Relaxed crystal structures

CuNi3O4 (Cmmm), relaxed in r2SCAN+U+rVV10:
{"group": "Cmmm", "cell": {"a": 5.812, "b": 8.731, "c": 2.895}, "sites": [["Cu", "2a", 0, 0, 0], ["Ni", "2b", 0.5, 0, 0], ["Ni", "4f", 0.25, 0.25, 0.5], ["O", "4h", 0.2365, 0, 0.5], ["O", "4i", 0, 0.271, 0]]}

Li3Ni5O10 (P1), relaxed in r2SCAN+U+rVV10:
{"group": "P1", "cell": {"a": 4.937, "b": 5.738, "c": 6.354, "alpha": 104.78, "beta": 96.85, "gamma": 106.89}, "sites": [["Li", "1a", 0, 0, 0], ["Li", "1a", 0.2021, 0.3997, 0.4012], ["Li", "1a", 0.4046, 0.8041, 0.7944], ["Ni", "1a", 0.0013, 0.4994, 0.9987], ["Ni", "1a", 0.2007, 0.8956, 0.3946], ["Ni", "1a", 0.4051, 0.3, 0.7998], ["Ni", "1a", 0.6022, 0.6937, 0.2023], ["Ni", "1a", 0.8018, 0.1067, 0.5904], ["O", "1a", 0.1281, 0.4441, 0.726], ["O", "1a", 0.1353, 0.9758, 0.6879], ["O", "1a", 0.2721, 0.8232, 0.1061], ["O", "1a", 0.289, 0.3695, 0.0784], ["O", "1a", 0.4685, 0.2289, 0.5136], ["O", "1a", 0.4849, 0.7618, 0.473], ["O", "1a", 0.6996, 0.6241, 0.9213], ["O", "1a", 0.7036, 0.1801, 0.8911], ["O", "1a", 0.9118, 0.0127, 0.2992], ["O", "1a", 0.9319, 0.5663, 0.2832]]}

MgAl2O4 (Fd-3m), relaxed in r2SCAN+U+rVV10:
{"group": "Fd-3m", "origin": 2, "cell": {"a": 8.071}, "sites": [["Mg", "8a", 0.125, 0.125, 0.125], ["Al", "16d", 0.5, 0.5, 0.5], ["O", "32e", 0.2635, 0.2635, 0.2635]]}
